Relaxed structures: MgS/In0.125Ga0.875As on Ge(110)

Each layer is strained to the substrate's lattice, and an alloy is one quasirandom cell.

A superlattice of the two layers (As32Ga28In4Mg32S32), relaxed in r2SCAN:
128
Lattice="7.9903 0 0 0 11.3 0 0 0 32.1838" pbc="T T T"
S 5.99 4.113 0.95
Mg 4.014 5.575 1.033
Mg 7.97 5.574 1.024
S 1.997 9.746 0.961
S 5.992 9.71 0.983
Mg 4.011 11.149 1.028
S 1.998 4.202 1.128
Mg 7.973 11.142 1.058
S 0 1.271 3.034
S 3.995 1.265 3.021
Mg 1.998 2.67 3.032
Mg 5.991 2.672 2.956
S 7.984 6.933 3.047
Mg 1.997 8.321 2.973
Mg 5.992 8.321 3.002
S 4 6.934 3.052
S 1.998 4.099 5.01
S 5.992 4.091 4.957
Mg 3.996 5.502 5.016
Mg 7.988 5.503 5.015
S 1.997 9.748 4.966
S 5.992 9.756 4.981
Mg 0 11.157 5.011
Mg 3.994 11.16 5.01
S 3.995 1.277 6.999
S 7.989 1.282 6.986
Mg 1.998 2.684 6.99
Mg 5.991 2.689 6.962
S 3.996 6.93 6.993
S 7.988 6.929 6.997
Mg 1.997 8.336 6.964
Mg 5.991 8.338 6.971
S 1.998 4.109 8.966
S 5.99 4.104 8.953
Mg 3.995 5.515 8.981
Mg 7.988 5.514 8.988
S 1.997 9.752 8.954
S 5.991 9.753 8.958
Mg 3.995 11.161 8.989
Mg 7.989 11.156 8.96
S 7.989 1.271 10.941
Mg 1.998 2.674 10.935
Mg 5.99 2.677 10.935
Mg 1.996 8.334 10.941
Mg 5.992 8.333 10.94
S 3.994 1.262 10.994
S 3.995 6.932 10.97
S 7.989 6.925 10.985
S 2.002 4.113 12.891
S 5.986 4.108 12.903
Mg 3.995 5.498 12.948
S 1.997 9.738 12.931
S 5.991 9.739 12.925
Mg 7.989 11.14 12.918
Mg 7.988 5.498 12.977
Mg 3.995 11.143 12.997
S 7.988 1.375 14.818
Mg 2.017 2.738 14.896
Mg 5.97 2.745 14.923
Mg 2.013 8.325 14.925
Mg 5.976 8.327 14.916
S 3.994 1.285 15
S 3.996 6.885 14.971
S 7.988 6.92 14.992
As 1.996 4.321 16.928
As 5.895 9.911 16.933
In 0.002 0.077 17.025
As 5.993 4.323 16.977
As 2.094 9.899 16.954
Ga 3.993 0.066 17.07
Ga 0.002 5.702 17.062
Ga 3.992 5.697 17.057
As 3.995 1.576 19.004
Ga 2.014 3.03 18.986
Ga 5.976 3.026 19.038
As 4 7.218 18.981
As 7.984 7.237 18.973
Ga 2.009 8.635 19.024
Ga 5.98 8.634 18.985
As 0.001 1.655 19.073
As 2.007 4.493 20.921
Ga 4.013 0.125 21
Ga 7.974 0.132 20.989
As 5.977 4.413 21.048
Ga 4.01 5.843 20.991
Ga 7.971 5.84 20.993
As 1.997 10.031 21.042
As 5.995 9.995 21.011
As 4.088 1.469 23.045
As 7.901 1.554 22.95
In 2.021 3.01 23.034
Ga 5.975 2.998 23.049
As 0.003 7.207 23.041
As 3.994 7.185 23.033
Ga 2.012 8.609 23.05
Ga 5.981 8.601 23.042
Ga 4.014 0.125 25.088
In 7.982 0.149 25.11
As 5.994 4.382 25.09
Ga 4.012 5.824 25.089
Ga 7.975 5.827 25.08
As 5.91 9.928 25.097
As 2.088 9.951 25.093
As 1.998 4.461 25.179
As 3.998 1.566 27.087
Ga 2.02 3.022 27.149
Ga 5.978 3.014 27.139
As 4.011 7.196 27.118
As 7.98 7.229 27.086
Ga 2.015 8.606 27.132
Ga 5.98 8.608 27.133
As 0.006 1.652 27.221
Ga 4.009 0.16 29.098
As 2.004 4.491 29.094
Ga 4.012 5.853 29.142
Ga 7.974 5.853 29.103
As 5.995 10.034 29.12
As 1.998 10.054 29.13
Ga 7.98 0.165 29.154
As 5.987 4.411 29.161
In 1.994 2.883 31.116
Ga 5.995 2.878 31.076
Ga 1.996 8.545 31.064
Ga 5.995 8.54 31.068
As 4.093 1.412 31.175
As 7.891 1.41 31.229
As 0.001 7.161 31.159
As 3.995 7.172 31.18
